Relaxed surfaces of RbC4O3N2H4Br (P21/c)

Miller indices refer to the conventional cell with roughly a = 9.0 Å, b = 8.8 Å, c = 13.3 Å, beta = 129.4°. A slab's termination, or an adsorbate's site, needn't be the most stable one. Unless it was free, the lattice is the bulk crystal's, which may come from another functional.

A (11-1) slab (8 Br, 32 C, 32 H, 16 N, 24 O and 8 Rb atoms), relaxed in r2SCAN with the first 68 atoms held:
120
Lattice="10.3375 0 0 -0.309 12.5482 0 0 0 31.8639" pbc="T T F"
O 3.001 5.011 12.379
C 9.265 3.661 12.638
H 6.213 5.221 12.725
O 0.609 7.704 12.705
O 9.419 4.845 12.885
H 3.815 7.327 12.865
C 0.763 8.887 12.952
O 7.028 7.537 13.211
C 8.664 1.269 13.265
H 7.429 2.94 13.293
C 8.486 2.734 13.515
Rb 6.207 10.5 13.474
N 0.869 11.618 13.563
N 6.193 5.502 13.722
H 1.199 0.065 13.848
O 8.324 0.41 14.06
C 6.688 6.738 14.066
N 0.279 9.427 14.118
O 5.367 3.451 14.214
O 4.096 12.45 14.224
C 0.385 10.738 14.491
H 8.652 2.981 14.564
C 5.709 4.569 14.596
Br 1.416 2.144 14.702
Rb 1.193 5.584 14.84
H -0.06 8.783 14.843
Br 3.598 8.17 14.949
H 5.074 2.035 15.315
C 4.251 0.143 15.409
C 6.866 6.98 15.533
O 0.044 11.115 15.61
H 7.923 6.757 15.738
H 6.7 8.028 15.785
N 5.602 4.935 15.909
N 4.735 1.306 15.955
H 3.329 10.762 16.079
H 2.105 12.033 16.126
O 9.985 7.675 16.253
C 3.163 11.81 16.331
H 5.264 4.206 16.549
C 6.086 6.098 16.455
Br 6.43 10.62 16.915
Rb 9.144 0.657 17.024
H 10.088 10.006 17.021
Br 8.922 4.097 17.162
C 4.629 1.673 17.267
H 1.686 3.26 17.3
C 9.643 8.052 17.373
O 5.932 6.339 17.64
O 4.97 2.79 17.65
N 9.749 9.363 17.746
O 2.014 5.832 17.804
C 3.34 12.052 17.798
H 9.138 6.176 18.016
N 4.145 0.74 18.142
C 1.851 3.507 18.349
N 9.159 7.172 18.301
Rb 3.821 8.29 18.39
H 2.909 3.301 18.571
C 1.674 4.973 18.599
O 3.001 11.253 18.653
C 9.265 9.902 18.912
O 0.918 1.397 18.979
H 6.213 11.462 18.999
H 4.124 1.02 19.139
C 1.072 2.58 19.226
O 9.419 11.086 19.159
O 7.337 1.23 19.485
O 3.017 6.657 7.962
H 4.223 8.556 9.024
C 3.382 6.677 9.111
N 4.028 7.785 9.648
H 2.379 4.927 9.818
H 4.149 4.889 9.87
O 10.287 1.405 10.104
C 3.259 5.519 10.057
Br 6.447 4.284 10.71
H -0.062 3.718 10.867
Rb 8.642 7.002 10.995
C 4.227 8.041 10.988
H 1.374 9.626 11.039
C 9.776 1.768 11.133
Br 8.646 10.285 11.167
O 4.697 9.092 11.378
N 9.801 3.108 11.514
C 3.323 5.825 11.524
O 1.952 12.134 11.656
H 8.875 12.463 11.782
N 3.812 7.056 11.864
N 9.169 0.919 12.038
C 1.575 9.81 12.091
Rb 3.733 2.097 12.158
H 2.624 9.553 12.288
C 1.471 11.281 12.372
C 8.558 7.509 19.492
H 7.404 9.236 19.576
Rb 6.605 4.145 19.706
N 1.168 5.322 19.826
C 8.453 8.98 19.773
N 6.216 11.734 20
H 1.153 6.326 20.082
O 8.076 6.655 20.208
C 7.015 0.416 20.34
N 0.537 3.133 20.349
O 5.332 9.697 20.486
C 0.562 4.473 20.731
Br 1.382 8.505 20.696
H 8.654 9.163 20.825
C 5.802 10.748 20.876
Rb 1.387 11.787 20.868
H 0.062 2.523 20.997
Br 3.89 1.958 21.154
C 7.078 0.723 21.807
O 0.051 4.837 21.76
H 7.959 1.314 22.046
H 6.189 1.353 21.993
N 6.001 11.005 22.215
H 5.806 10.233 22.84
C 6.646 12.113 22.753
O 7.011 12.132 23.902
